Relaxed structures from a DFT study of these cases:
- butanethiol adsorbed on Si(110), with one H on each top Si atom
- the reaction BuSH → SBu* + H* (by S-H scission, opening one of the surface's Si-Si bonds; BuSH = butanethiol) on Si(110), with one H on each top Si atom
- the reaction Si-H* + BuSH → Si-SBu* + H2 (BuSH = butanethiol) on Si(110), with one H on each top Si atom

They can include metastable forms and reference structures, such as a clean host or a free molecule. Learned potentials proposed many of the starting structures, and made any amorphous part.

A slab (C4H34SSi60), relaxed in r2SCAN+rVV10 with the first 24 atoms held:
99
Lattice="11.531 0 0 0 10.8715 0 0 0 30" pbc="T T F"
H 0 0.874 6
H 3.844 0.874 6
H 7.687 0.874 6
H 1.922 3.203 6
H 5.766 3.203 6
H 9.609 3.203 6
H 0 6.31 6
H 3.844 6.31 6
H 7.687 6.31 6
H 1.922 8.639 6
H 5.766 8.639 6
H 9.609 8.639 6
Si 0 0 7.214
Si 3.844 0 7.214
Si 7.687 0 7.214
Si 1.922 4.077 7.214
Si 5.766 4.077 7.214
Si 9.609 4.077 7.214
Si 0 5.436 7.214
Si 3.844 5.436 7.214
Si 7.687 5.436 7.214
Si 1.922 9.513 7.214
Si 5.766 9.513 7.214
Si 9.609 9.513 7.214
Si -0.001 1.359 9.129
Si 3.844 1.359 9.129
Si 7.688 1.359 9.129
Si 1.921 2.716 9.127
Si 5.766 2.717 9.129
Si 9.609 2.717 9.129
Si -0.001 6.796 9.128
Si 3.844 6.797 9.124
Si 7.687 6.795 9.129
Si 1.922 8.155 9.129
Si 5.766 8.155 9.129
Si 9.608 8.155 9.13
Si 11.53 0.001 11.049
Si 1.921 4.076 11.045
Si 5.766 4.075 11.049
Si 9.608 4.075 11.05
Si -0.001 5.434 11.045
Si 3.844 5.432 11.036
Si 7.687 5.434 11.046
Si 1.922 9.516 11.048
Si 5.767 9.514 11.049
Si 3.845 0.003 11.052
Si 7.686 0.004 11.052
Si 9.607 9.514 11.05
Si 3.844 6.794 12.947
Si -0.001 1.358 12.97
Si 3.847 1.363 12.973
Si 7.683 1.362 12.974
Si 1.921 2.717 12.966
Si 5.765 2.732 12.982
Si 9.608 2.718 12.973
Si -0.001 6.794 12.963
Si 7.688 6.788 12.968
Si 1.921 8.152 12.964
Si 5.767 8.15 12.965
Si 9.607 8.152 12.968
Si 1.92 4.09 14.872
Si 5.765 4.097 14.904
Si 9.609 4.086 14.884
Si 3.84 5.435 14.856
Si 7.692 5.434 14.89
Si 11.528 5.431 14.875
Si 1.923 9.516 14.877
Si 5.765 9.516 14.878
Si 9.609 9.517 14.881
Si 0.001 10.859 14.88
Si 3.844 10.86 14.881
Si 7.687 10.86 14.883
H 3.814 6.356 16.032
H 0.004 0.86 16.094
H 3.843 0.858 16.098
H 7.684 0.859 16.098
H 1.93 3.212 16.084
H 5.743 3.207 16.103
H 9.615 3.213 16.098
H 7.72 6.334 16.082
H 11.528 6.316 16.079
H 1.924 8.639 16.09
H 5.762 8.64 16.092
H 9.612 8.644 16.095
H 5.531 6.573 17.617
H 3.788 4.512 17.727
H 1.377 5.095 17.916
H 3.079 6.919 18.106
H 0.6 7.463 18.264
C 4.008 5.062 18.647
S 5.725 5.66 18.585
C 1.551 5.612 18.867
C 2.977 6.153 18.884
H 11.027 6.309 19.014
C 0.511 6.708 19.05
H 4 4.335 19.463
H 1.438 4.854 19.65
H 3.185 6.651 19.836
H 0.638 7.215 20.009

A slab (C4H34SSi60), relaxed in r2SCAN+rVV10 with the first 24 atoms held:
99
Lattice="11.531 0 0 0 10.8715 0 0 0 30" pbc="T T F"
H 0 0.874 6
H 3.844 0.874 6
H 7.687 0.874 6
H 1.922 3.203 6
H 5.766 3.203 6
H 9.609 3.203 6
H 0 6.31 6
H 3.844 6.31 6
H 7.687 6.31 6
H 1.922 8.639 6
H 5.766 8.639 6
H 9.609 8.639 6
Si 0 0 7.214
Si 3.844 0 7.214
Si 7.687 0 7.214
Si 1.922 4.077 7.214
Si 5.766 4.077 7.214
Si 9.609 4.077 7.214
Si 0 5.436 7.214
Si 3.844 5.436 7.214
Si 7.687 5.436 7.214
Si 1.922 9.513 7.214
Si 5.766 9.513 7.214
Si 9.609 9.513 7.214
Si -0.001 1.359 9.128
Si 3.844 1.359 9.128
Si 7.688 1.359 9.13
Si 1.921 2.716 9.126
Si 5.766 2.718 9.129
Si 9.609 2.718 9.13
Si 0 6.795 9.129
Si 3.844 6.796 9.126
Si 7.688 6.794 9.129
Si 1.921 8.154 9.13
Si 5.766 8.154 9.129
Si 9.609 8.154 9.129
Si -0.001 -0.001 11.047
Si 7.687 0 11.05
Si 1.921 4.078 11.041
Si 5.765 4.078 11.047
Si 3.843 5.436 11.043
Si 7.687 5.436 11.049
Si 5.766 9.512 11.049
Si 9.609 9.512 11.049
Si 3.844 10.87 11.046
Si 9.609 4.077 11.05
Si 0 5.437 11.05
Si 1.921 9.512 11.051
Si -0.001 1.357 12.966
Si 3.845 1.356 12.966
Si 7.686 1.359 12.971
Si 1.923 2.715 12.955
Si 5.764 2.718 12.967
Si 9.609 2.718 12.97
Si 0.003 6.796 12.972
Si 3.841 6.796 12.96
Si 7.687 6.793 12.969
Si 1.922 8.162 12.979
Si 5.765 8.152 12.969
Si 9.609 8.152 12.969
Si 1.923 4.082 14.862
Si 5.766 4.087 14.878
Si 9.61 4.083 14.883
Si 0.002 5.425 14.882
Si 3.842 5.43 14.87
Si 7.689 5.428 14.882
Si 1.924 9.528 14.897
Si 5.762 9.519 14.88
Si 9.608 9.519 14.878
Si 3.846 10.869 14.883
Si 7.685 10.86 14.881
Si 11.528 10.863 14.878
H 3.86 0.881 16.086
H 7.684 0.862 16.095
H 11.502 0.877 16.083
H 1.927 3.183 16.057
H 5.765 3.209 16.09
H 9.612 3.21 16.097
H 0.013 6.294 16.1
H 3.83 6.327 16.065
H 7.686 6.301 16.096
H 5.76 8.644 16.093
H 9.611 8.646 16.092
H 1.924 8.65 16.106
H 3.817 2.574 17.651
H 1.241 1.888 17.793
H 4.533 4.945 17.935
H 2.101 4.313 18.218
H 2.799 6.736 18.308
C 3.346 2.617 18.636
S 2.044 1.348 18.726
C 2.871 4.027 18.945
C 4.012 5.039 18.895
H 4.352 7.184 19.013
C 3.529 6.471 19.077
H 4.093 2.291 19.363
H 4.75 4.792 19.665
H 2.389 4.047 19.927
H 3.046 6.602 20.048

A slab (C4H34SSi60), relaxed in r2SCAN+rVV10 with the first 24 atoms held:
99
Lattice="11.531 0 0 0 10.8715 0 0 0 30" pbc="T T F"
H 0 0.874 6
H 3.844 0.874 6
H 7.687 0.874 6
H 1.922 3.203 6
H 5.766 3.203 6
H 9.609 3.203 6
H 0 6.31 6
H 3.844 6.31 6
H 7.687 6.31 6
H 1.922 8.639 6
H 5.766 8.639 6
H 9.609 8.639 6
Si 0 0 7.214
Si 3.844 0 7.214
Si 7.687 0 7.214
Si 1.922 4.077 7.214
Si 5.766 4.077 7.214
Si 9.609 4.077 7.214
Si 0 5.436 7.214
Si 3.844 5.436 7.214
Si 7.687 5.436 7.214
Si 1.922 9.513 7.214
Si 5.766 9.513 7.214
Si 9.609 9.513 7.214
Si 0 1.358 9.129
Si 3.844 1.359 9.129
Si 7.687 1.359 9.129
Si 1.922 2.718 9.129
Si 5.765 2.717 9.128
Si 9.61 2.716 9.126
Si 0 6.796 9.129
Si 3.843 6.796 9.128
Si 7.687 6.797 9.126
Si 1.922 8.154 9.129
Si 5.765 8.154 9.129
Si 9.609 8.155 9.13
Si 7.685 0.001 11.049
Si 1.922 4.078 11.049
Si 5.765 4.078 11.045
Si 9.609 4.078 11.041
Si 0 5.437 11.049
Si 3.844 5.437 11.047
Si 7.687 5.435 11.042
Si 1.924 9.513 11.049
Si 0.001 10.869 11.048
Si 3.845 0.002 11.051
Si 5.765 9.511 11.05
Si 9.608 9.513 11.051
Si 0.001 1.359 12.965
Si 3.849 1.363 12.97
Si 7.681 1.365 12.966
Si 1.923 2.718 12.969
Si 5.765 2.734 12.973
Si 9.608 2.716 12.955
Si -0.001 6.798 12.969
Si 3.844 6.789 12.971
Si 7.687 6.788 12.964
Si 5.766 8.15 12.97
Si 1.924 8.153 12.969
Si 9.606 8.154 12.973
Si 1.923 4.085 14.88
Si 5.763 4.087 14.901
Si 9.613 4.082 14.862
Si 0.001 5.426 14.876
Si 3.842 5.431 14.891
Si 7.69 5.424 14.878
Si 1.922 9.523 14.878
Si 5.766 9.516 14.882
Si 9.606 9.528 14.883
Si 0 10.866 14.877
Si 3.846 10.863 14.879
Si 7.681 10.868 14.877
H 0.005 0.872 16.088
H 3.846 0.862 16.095
H 7.673 0.874 16.089
H 1.914 3.21 16.094
H 5.758 3.172 16.079
H 9.627 3.189 16.06
H 3.818 6.32 16.091
H 7.727 6.337 16.06
H 11.521 6.295 16.095
H 5.771 8.643 16.096
H 1.92 8.652 16.093
H 9.605 8.658 16.099
H 7.753 3.374 17.636
H 9.48 1.466 17.759
H 8.392 5.705 18.29
H 10.092 3.814 18.41
S 6.055 5.672 18.425
C 7.968 3.624 18.68
C 9.658 1.74 18.801
C 7.718 5.105 18.907
H 10.687 1.471 19.044
C 9.4 3.224 19.023
H 7.267 3.038 19.285
H 5.372 4.89 19.277
H 8.995 1.13 19.42
H 7.901 5.384 19.946
H 9.613 3.488 20.065

A slab (C4H34SSi60), relaxed in r2SCAN+rVV10 with the first 24 atoms held:
99
Lattice="11.531 0 0 0 10.8715 0 0 0 30" pbc="T T F"
H 0 0.874 6
H 3.844 0.874 6
H 7.687 0.874 6
H 1.922 3.203 6
H 5.766 3.203 6
H 9.609 3.203 6
H 0 6.31 6
H 3.844 6.31 6
H 7.687 6.31 6
H 1.922 8.639 6
H 5.766 8.639 6
H 9.609 8.639 6
Si 0 0 7.214
Si 3.844 0 7.214
Si 7.687 0 7.214
Si 1.922 4.077 7.214
Si 5.766 4.077 7.214
Si 9.609 4.077 7.214
Si 0 5.436 7.214
Si 3.844 5.436 7.214
Si 7.687 5.436 7.214
Si 1.922 9.513 7.214
Si 5.766 9.513 7.214
Si 9.609 9.513 7.214
Si 0 1.359 9.129
Si 3.844 1.358 9.129
Si 7.687 1.358 9.13
Si 1.922 2.717 9.126
Si 5.766 2.718 9.128
Si 9.609 2.717 9.128
Si 0 6.796 9.129
Si 3.844 6.796 9.129
Si 7.687 6.795 9.129
Si 1.922 8.154 9.129
Si 5.766 8.154 9.129
Si 9.609 8.154 9.129
Si 1.922 4.079 11.04
Si 5.766 4.078 11.046
Si 9.609 4.079 11.045
Si 0 5.437 11.048
Si 3.844 5.438 11.05
Si 7.687 5.438 11.049
Si 5.765 9.511 11.05
Si 9.61 9.511 11.049
Si 0 10.87 11.047
Si 3.844 10.87 11.048
Si 7.687 10.87 11.049
Si 1.922 9.51 11.051
Si 3.845 1.357 12.967
Si 7.688 1.358 12.968
Si 11.53 1.36 12.964
Si 1.923 2.715 12.952
Si 5.766 2.718 12.964
Si 9.608 2.719 12.962
Si 0 6.791 12.972
Si 3.845 6.794 12.974
Si 7.686 6.798 12.969
Si 1.922 8.153 12.975
Si 5.765 8.158 12.974
Si 9.61 8.154 12.97
Si 3.842 0.003 14.887
Si 1.924 4.078 14.861
Si 5.773 4.081 14.876
Si 9.604 4.082 14.876
Si 0 5.419 14.883
Si 3.847 5.42 14.883
Si 7.689 5.431 14.879
Si 1.923 9.526 14.883
Si 5.762 9.528 14.885
Si 9.607 9.523 14.88
Si 7.686 10.868 14.884
Si 11.53 10.865 14.874
H 3.846 0.883 16.097
H 7.69 0.872 16.095
H 11.527 0.87 16.087
H 1.926 3.177 16.053
H 5.785 3.198 16.083
H 9.588 3.193 16.076
H 0.01 6.297 16.092
H 3.837 6.286 16.102
H 7.69 6.3 16.095
H 9.613 8.65 16.093
H 1.918 8.654 16.098
H 5.763 8.652 16.097
H 1.969 1.671 17.713
H 11.224 2.634 17.692
H 3.985 3.415 17.799
H 1.602 4.148 18.224
H 10.733 5.045 18.217
C 2.19 2.134 18.679
C 11.361 3.028 18.706
H 9.413 3.995 18.738
S 3.973 2.486 18.77
C 1.306 3.348 18.914
C 10.463 4.241 18.908
H 2.018 1.374 19.444
H 11.062 2.225 19.388
H 1.477 3.735 19.923
H 10.555 4.635 19.922

A slab (C4H34SSi60), relaxed in r2SCAN+rVV10 with the first 24 atoms held:
99
Lattice="11.531 0 0 0 10.8715 0 0 0 30" pbc="T T F"
H 0 0.874 6
H 3.844 0.874 6
H 7.687 0.874 6
H 1.922 3.203 6
H 5.766 3.203 6
H 9.609 3.203 6
H 0 6.31 6
H 3.844 6.31 6
H 7.687 6.31 6
H 1.922 8.639 6
H 5.766 8.639 6
H 9.609 8.639 6
Si 0 0 7.214
Si 3.844 0 7.214
Si 7.687 0 7.214
Si 1.922 4.077 7.214
Si 5.766 4.077 7.214
Si 9.609 4.077 7.214
Si 0 5.436 7.214
Si 3.844 5.436 7.214
Si 7.687 5.436 7.214
Si 1.922 9.513 7.214
Si 5.766 9.513 7.214
Si 9.609 9.513 7.214
Si 0 1.359 9.129
Si 3.843 1.36 9.125
Si 7.688 1.359 9.13
Si 1.921 2.719 9.128
Si 5.766 2.718 9.126
Si 9.61 2.719 9.13
Si 0 6.795 9.129
Si 3.843 6.796 9.129
Si 7.688 6.795 9.129
Si 1.921 8.153 9.13
Si 5.766 8.153 9.129
Si 9.609 8.154 9.129
Si 1.921 4.079 11.047
Si 5.765 4.081 11.04
Si 7.688 5.437 11.049
Si 5.766 9.51 11.049
Si 9.609 9.51 11.049
Si 0 10.87 11.048
Si 3.843 10.867 11.037
Si 7.688 10.87 11.048
Si 9.61 4.079 11.05
Si 0 5.44 11.051
Si 3.842 5.439 11.051
Si 1.921 9.51 11.051
Si 3.845 1.358 12.949
Si -0.001 1.356 12.968
Si 7.688 1.359 12.966
Si 1.921 2.715 12.962
Si 5.765 2.717 12.951
Si 9.61 2.718 12.969
Si 0.002 6.8 12.973
Si 3.841 6.794 12.976
Si 7.687 6.793 12.973
Si 1.923 8.164 12.983
Si 5.765 8.152 12.972
Si 9.608 8.154 12.972
Si 3.851 0.002 14.862
Si 1.917 4.081 14.873
Si 5.765 4.073 14.865
Si 9.608 4.083 14.883
Si 3.843 5.417 14.885
Si 7.684 5.421 14.883
Si 11.529 5.427 14.881
Si 1.927 9.534 14.901
Si 5.766 9.525 14.88
Si 9.608 9.523 14.883
Si 7.687 10.867 14.88
Si 11.529 10.868 14.885
H 3.881 0.922 16.038
H 7.684 0.871 16.093
H 11.506 0.885 16.088
H 1.907 3.201 16.084
H 5.771 3.169 16.054
H 9.61 3.208 16.096
H 0.005 6.297 16.097
H 3.846 6.286 16.102
H 7.674 6.293 16.098
H 9.606 8.65 16.096
H 1.936 8.654 16.107
H 5.758 8.656 16.098
H 2.011 1.319 17.459
H 3.845 3.037 17.754
H 5.53 4.959 17.884
H 4.547 0.667 18.203
H 6.235 2.563 18.288
S 2.176 0.718 18.65
C 4.142 2.717 18.761
C 3.909 1.222 18.896
C 5.831 4.599 18.872
C 5.599 3.1 19.001
H 6.882 4.857 19.013
H 3.49 3.253 19.459
H 5.247 5.152 19.611
H 4.151 0.882 19.905
H 5.904 2.763 19.997

A slab (C4H34SSi60), relaxed in r2SCAN+rVV10 with the first 24 atoms held:
99
Lattice="11.531 0 0 0 10.8715 0 0 0 30" pbc="T T F"
H 0 0.874 6
H 3.844 0.874 6
H 7.687 0.874 6
H 1.922 3.203 6
H 5.766 3.203 6
H 9.609 3.203 6
H 0 6.31 6
H 3.844 6.31 6
H 7.687 6.31 6
H 1.922 8.639 6
H 5.766 8.639 6
H 9.609 8.639 6
Si 0 0 7.214
Si 3.844 0 7.214
Si 7.687 0 7.214
Si 1.922 4.077 7.214
Si 5.766 4.077 7.214
Si 9.609 4.077 7.214
Si 0 5.436 7.214
Si 3.844 5.436 7.214
Si 7.687 5.436 7.214
Si 1.922 9.513 7.214
Si 5.766 9.513 7.214
Si 9.609 9.513 7.214
Si 0 1.36 9.126
Si 3.844 1.359 9.129
Si 7.687 1.359 9.128
Si 1.922 2.718 9.129
Si 5.765 2.718 9.129
Si 9.609 2.718 9.127
Si 0.001 6.795 9.129
Si 3.844 6.795 9.129
Si 7.686 6.795 9.13
Si 1.923 8.153 9.128
Si 5.765 8.154 9.129
Si 9.609 8.153 9.128
Si 3.845 0 11.049
Si 7.687 -0.001 11.047
Si 1.922 4.077 11.049
Si 5.765 4.078 11.049
Si 9.609 4.079 11.043
Si 0 5.437 11.049
Si 7.687 5.437 11.05
Si 1.924 9.512 11.048
Si 9.609 9.511 11.046
Si 0.001 10.868 11.041
Si 3.843 5.437 11.05
Si 5.766 9.511 11.05
Si -0.001 1.357 12.956
Si 3.844 1.36 12.969
Si 7.688 1.362 12.963
Si 1.921 2.717 12.968
Si 5.766 2.72 12.97
Si 9.611 2.72 12.96
Si 0.001 6.795 12.97
Si 3.843 6.793 12.973
Si 7.688 6.789 12.976
Si 1.922 8.156 12.97
Si 5.766 8.151 12.971
Si 9.608 8.152 12.966
Si 1.92 4.083 14.881
Si 5.77 4.082 14.886
Si 9.616 4.08 14.874
Si 0.001 5.429 14.881
Si 3.845 5.422 14.884
Si 7.694 5.421 14.89
Si 1.92 9.526 14.882
Si 5.763 9.521 14.881
Si 9.606 9.521 14.875
Si 3.843 10.866 14.882
Si 7.685 10.863 14.869
Si 11.526 10.866 14.867
H 3.844 0.869 16.095
H 7.686 0.867 16.083
H 11.517 0.899 16.057
H 1.915 3.206 16.094
H 5.768 3.201 16.095
H 9.627 3.19 16.073
H 3.842 6.297 16.097
H 7.697 6.297 16.101
H 11.529 6.303 16.095
H 1.921 8.649 16.092
H 9.598 8.644 16.086
H 5.77 8.65 16.097
H 8.179 2.125 17.773
H 11.381 8.93 17.836
H 9.864 0.104 17.892
H 10.839 2.395 18.029
H 0.838 0.352 18.145
C 10.327 0.447 18.826
C 0.261 9.252 18.797
C 10.289 1.966 18.872
S 8.613 2.676 18.919
H 1.281 8.872 18.866
C 0.216 10.769 18.924
H 9.714 0.043 19.638
H 11.201 8.775 19.582
H 10.761 2.335 19.785
H 0.655 0.204 19.88

A slab (C4H34SSi60), relaxed in r2SCAN+rVV10 with the first 24 atoms held:
99
Lattice="11.531 0 0 0 10.8715 0 0 0 30" pbc="T T F"
H 0 0.874 6
H 3.844 0.874 6
H 7.687 0.874 6
H 1.922 3.203 6
H 5.766 3.203 6
H 9.609 3.203 6
H 0 6.31 6
H 3.844 6.31 6
H 7.687 6.31 6
H 1.922 8.639 6
H 5.766 8.639 6
H 9.609 8.639 6
Si 0 0 7.214
Si 3.844 0 7.214
Si 7.687 0 7.214
Si 1.922 4.077 7.214
Si 5.766 4.077 7.214
Si 9.609 4.077 7.214
Si 0 5.436 7.214
Si 3.844 5.436 7.214
Si 7.687 5.436 7.214
Si 1.922 9.513 7.214
Si 5.766 9.513 7.214
Si 9.609 9.513 7.214
Si 0.001 1.359 9.128
Si 3.844 1.368 9.111
Si 7.686 1.358 9.131
Si 1.919 2.72 9.126
Si 5.768 2.721 9.13
Si 9.609 2.716 9.129
Si 3.844 6.797 9.128
Si 7.689 6.793 9.13
Si 11.528 6.794 9.131
Si 1.921 8.152 9.135
Si 5.767 8.153 9.134
Si 9.608 8.155 9.13
Si 3.845 0.003 11.012
Si 1.918 4.087 11.039
Si 5.767 4.083 11.05
Si 3.843 5.438 11.045
Si 9.61 9.515 11.049
Si 0.005 10.867 11.043
Si 9.609 4.066 11.055
Si 7.693 5.436 11.05
Si 11.524 5.44 11.054
Si 1.928 9.513 11.058
Si 5.761 9.513 11.057
Si 7.683 10.868 11.051
Si 3.843 1.395 12.89
Si 7.667 1.348 12.974
Si 0.015 1.352 12.959
Si 1.917 2.731 12.953
Si 5.769 2.732 12.975
Si 9.606 2.688 12.968
Si 0.003 6.804 12.975
Si 3.84 6.784 12.973
Si 7.69 6.805 12.964
Si 1.934 8.162 12.99
Si 5.752 8.152 12.98
Si 9.61 8.166 12.975
H 3.826 0.477 14.066
Si 0.028 0.001 14.877
Si 1.92 4.082 14.872
Si 5.782 4.097 14.891
Si 9.611 4.063 14.863
Si 3.846 5.421 14.89
Si 7.708 5.427 14.865
Si 11.524 5.414 14.872
Si 9.605 9.555 14.876
Si 7.647 10.87 14.898
Si 1.814 9.334 15.037
Si 5.888 9.301 15.033
H 1.265 8.291 15.963
H 6.438 8.261 15.958
H 7.664 0.88 16.104
H 11.508 0.9 16.071
H 1.892 3.187 16.065
H 5.825 3.241 16.111
H 9.606 3.206 16.089
H 3.832 6.314 16.092
H 7.749 6.268 16.098
H 11.494 6.251 16.109
H 9.617 8.683 16.09
Si 3.864 9.86 16.127
S 4.088 0.974 16.889
H 3.817 8.948 17.312
H 1.739 1.145 17.373
C 2.632 1.11 17.997
H 0.01 2.352 18.087
H 2.97 3.224 18.204
H 0.551 4.017 18.277
H 2.582 0.219 18.628
C 0.308 3.102 18.823
C 2.758 2.365 18.85
H 10.968 3.308 19.447
H 3.619 2.253 19.515
C 1.494 2.643 19.665
H 1.223 1.745 20.231
H 1.724 3.413 20.407

A slab (H24Si60), relaxed in r2SCAN+rVV10 with the first 24 atoms held:
84
Lattice="11.531 0 0 0 10.8715 0 0 0 30" pbc="T T F"
H 0 0.874 6
H 3.844 0.874 6
H 7.687 0.874 6
H 1.922 3.203 6
H 5.766 3.203 6
H 9.609 3.203 6
H 0 6.31 6
H 3.844 6.31 6
H 7.687 6.31 6
H 1.922 8.639 6
H 5.766 8.639 6
H 9.609 8.639 6
Si 0 0 7.214
Si 3.844 0 7.214
Si 7.687 0 7.214
Si 1.922 4.077 7.214
Si 5.766 4.077 7.214
Si 9.609 4.077 7.214
Si 0 5.436 7.214
Si 3.844 5.436 7.214
Si 7.687 5.436 7.214
Si 1.922 9.513 7.214
Si 5.766 9.513 7.214
Si 9.609 9.513 7.214
Si 0 1.359 9.128
Si 3.844 1.359 9.128
Si 7.687 1.359 9.128
Si 1.922 2.718 9.128
Si 5.766 2.718 9.128
Si 9.609 2.718 9.128
Si 0 6.795 9.128
Si 3.844 6.795 9.128
Si 7.687 6.795 9.129
Si 1.922 8.154 9.128
Si 5.765 8.154 9.129
Si 9.609 8.154 9.129
Si 0 0 11.047
Si 3.843 0 11.047
Si 7.687 0 11.048
Si 1.922 4.077 11.047
Si 5.765 4.077 11.047
Si 9.609 4.077 11.047
Si 0 5.436 11.048
Si 3.843 5.436 11.047
Si 7.687 5.436 11.047
Si 1.922 9.513 11.048
Si 5.765 9.513 11.047
Si 9.609 9.513 11.048
Si 0 1.359 12.967
Si 3.844 1.359 12.967
Si 7.687 1.359 12.967
Si 1.921 2.718 12.967
Si 5.765 2.718 12.967
Si 9.609 2.718 12.967
Si -0.001 6.795 12.967
Si 3.843 6.795 12.967
Si 7.687 6.795 12.967
Si 1.921 8.154 12.967
Si 5.765 8.154 12.967
Si 9.609 8.154 12.967
Si 1.921 4.085 14.878
Si 5.765 4.085 14.877
Si 9.609 4.085 14.878
Si 0 5.428 14.878
Si 3.843 5.428 14.878
Si 7.687 5.428 14.878
Si 1.921 9.521 14.878
Si 5.765 9.522 14.878
Si 9.609 9.522 14.878
Si 0 10.864 14.878
Si 3.843 10.864 14.878
Si 7.687 10.864 14.878
H 0 0.867 16.091
H 3.843 0.866 16.091
H 7.688 0.866 16.091
H 1.922 3.212 16.091
H 5.765 3.211 16.09
H 9.609 3.211 16.091
H 0 6.302 16.091
H 3.843 6.301 16.091
H 7.687 6.302 16.091
H 1.921 8.648 16.091
H 5.765 8.648 16.091
H 9.609 8.648 16.091

A slab (C4H32SSi60), relaxed in r2SCAN+rVV10 with the first 24 atoms held:
97
Lattice="11.531 0 0 0 10.8715 0 0 0 30" pbc="T T F"
H 0 0.874 6
H 3.844 0.874 6
H 7.687 0.874 6
H 1.922 3.203 6
H 5.766 3.203 6
H 9.609 3.203 6
H 0 6.31 6
H 3.844 6.31 6
H 7.687 6.31 6
H 1.922 8.639 6
H 5.766 8.639 6
H 9.609 8.639 6
Si 0 0 7.214
Si 3.844 0 7.214
Si 7.687 0 7.214
Si 1.922 4.077 7.214
Si 5.766 4.077 7.214
Si 9.609 4.077 7.214
Si 0 5.436 7.214
Si 3.844 5.436 7.214
Si 7.687 5.436 7.214
Si 1.922 9.513 7.214
Si 5.766 9.513 7.214
Si 9.609 9.513 7.214
Si 0 1.359 9.135
Si 3.842 1.36 9.127
Si 7.689 1.361 9.126
Si 1.921 2.719 9.131
Si 5.765 2.714 9.125
Si 9.611 2.718 9.129
Si 0.001 6.793 9.13
Si 3.842 6.794 9.128
Si 7.688 6.794 9.128
Si 1.92 8.155 9.127
Si 5.765 8.154 9.129
Si 9.611 8.153 9.124
Si 3.841 0.007 11.05
Si 7.691 0.008 11.047
Si 5.764 4.07 11.043
Si 0.002 5.428 11.048
Si 3.843 5.429 11.043
Si 7.685 5.425 11.041
Si 1.919 9.52 11.041
Si 5.767 9.526 11.04
Si 9.61 9.517 11.036
Si 11.529 0.008 11.065
Si 1.92 4.067 11.06
Si 9.612 4.069 11.054
Si 3.854 6.808 12.945
Si 7.677 6.796 12.945
Si 1.921 8.145 12.943
Si 9.603 8.137 12.931
Si 0 1.352 13.012
Si 3.843 1.364 12.975
Si 7.69 1.362 12.973
Si 1.921 2.722 12.999
Si 5.767 2.721 12.971
Si 9.612 2.721 12.987
Si 11.53 6.787 12.964
Si 5.768 8.169 12.953
Si 9.596 9.482 14.842
Si 1.945 4.12 14.893
Si 5.767 4.104 14.871
Si 9.598 4.109 14.886
Si 0.002 5.437 14.891
Si 3.858 5.463 14.859
Si 7.683 5.453 14.865
Si 1.942 9.493 14.859
Si 5.772 9.522 14.876
Si 11.529 10.809 14.909
Si 3.847 10.86 14.878
Si 7.698 10.857 14.877
H 9.559 8.576 16.03
H 7.717 0.848 16.098
H 3.831 0.852 16.099
H 5.761 3.24 16.092
H 2.005 3.282 16.123
H 9.553 3.25 16.105
H 3.871 6.341 16.071
H 7.675 6.334 16.074
H 11.526 6.33 16.092
H 1.973 8.593 16.054
H 5.772 8.64 16.085
S 11.506 1.172 16.673
H 11.446 9.025 17.412
H 1.73 10.711 17.655
C 0.709 0.079 17.958
H 9.47 10.445 17.962
H 9.291 7.948 18.277
C 11.454 9.69 18.283
H 0.769 0.732 18.832
C 10.026 9.93 18.752
C 9.319 8.635 19.126
H 0.479 9.154 19.063
H 8.29 8.817 19.44
H 10.036 10.614 19.609
H 9.835 8.126 19.944
